Relaxed crystal structures

La2O2(CO3) (Ama2), relaxed in r2SCAN:
{"group": "Ama2", "cell": {"a": 16.004, "b": 7.001, "c": 4.116}, "sites": [["La", "8c", 0.0953, 0.1671, 0], ["C", "4b", 0.25, 0.0357, 0.3906], ["O", "4b", 0.25, 0.1223, 0.1178], ["O", "8c", 0.0568, 0.3325, 0.5013], ["O", "8c", 0.179, 0.494, 0.0214]]}

KLaTiO4 (P4/nmm), relaxed in r2SCAN:
{"group": "P4/nmm", "origin": 2, "cell": {"a": 3.929, "c": 13.463}, "sites": [["K", "2c", 0.25, 0.25, 0.4027], ["La", "2c", 0.25, 0.25, 0.0973], ["Ti", "2c", 0.75, 0.75, 0.2656], ["O", "4f", 0.75, 0.25, 0.2316], ["O", "2c", 0.75, 0.75, 0.3931], ["O", "2a", 0.75, 0.25, 0]]}

RbLaTiO4 (P4/nmm), relaxed in r2SCAN:
{"group": "P4/nmm", "origin": 2, "cell": {"a": 3.955, "c": 13.843}, "sites": [["Rb", "2c", 0.25, 0.25, 0.4022], ["La", "2c", 0.25, 0.25, 0.094], ["Ti", "2c", 0.75, 0.75, 0.2563], ["O", "4f", 0.75, 0.25, 0.224], ["O", "2c", 0.75, 0.75, 0.3802], ["O", "2a", 0.75, 0.25, 0]]}

La2Ac2Ti3O12 (R-3), relaxed in r2SCAN:
{"group": "R-3", "cell": {"a": 5.603, "c": 26.489}, "sites": [["La", "6c", 0, 0, 0.1343], ["Ac", "6c", 0, 0, 0.2883], ["Ti", "3a", 0, 0, 0], ["Ti", "6c", 0, 0, 0.4258], ["O", "18f", 0.2056, 0.3315, 0.0418], ["O", "18f", 0.4375, 0.0035, 0.1232]]}

Li2La2Ti3O10 (I4/mmm), relaxed in r2SCAN:
{"group": "I4/mmm", "cell": {"a": 3.851, "c": 26.354}, "sites": [["Li", "4d", 0, 0.5, 0.25], ["La", "4e", 0, 0, 0.4183], ["Ti", "2a", 0, 0, 0], ["Ti", "4e", 0, 0, 0.1591], ["O", "4c", 0, 0.5, 0], ["O", "4e", 0, 0, 0.0731], ["O", "8g", 0, 0.5, 0.144], ["O", "4e", 0, 0, 0.2261]]}

La2TiO5 (I4mm), relaxed in r2SCAN:
{"group": "I4mm", "cell": {"a": 3.899, "c": 15.336}, "sites": [["La", "2a", 0, 0, 0], ["La", "2a", 0, 0, 0.3291], ["Ti", "2a", 0, 0, 0.6471], ["O", "2a", 0, 0, 0.7592], ["O", "4b", 0, 0.5, 0.1151], ["O", "4b", 0, 0.5, 0.4126]]}

TlLaTiO4 (P4/nmm), relaxed in r2SCAN:
{"group": "P4/nmm", "origin": 2, "cell": {"a": 3.915, "c": 14.31}, "sites": [["Tl", "2c", 0.25, 0.25, 0.4028], ["La", "2c", 0.25, 0.25, 0.0918], ["Ti", "2c", 0.75, 0.75, 0.2506], ["O", "4f", 0.75, 0.25, 0.2178], ["O", "2c", 0.75, 0.75, 0.3711], ["O", "2a", 0.75, 0.25, 0]]}

Li2La2Ti3O10 (I4/mmm), relaxed in PBEsol:
{"group": "I4/mmm", "cell": {"a": 3.834, "c": 26.253}, "sites": [["Li", "4d", 0, 0.5, 0.25], ["La", "4e", 0, 0, 0.4189], ["Ti", "2a", 0, 0, 0], ["Ti", "4e", 0, 0, 0.1582], ["O", "4c", 0, 0.5, 0], ["O", "4e", 0, 0, 0.0731], ["O", "8g", 0, 0.5, 0.143], ["O", "4e", 0, 0, 0.2256]]}
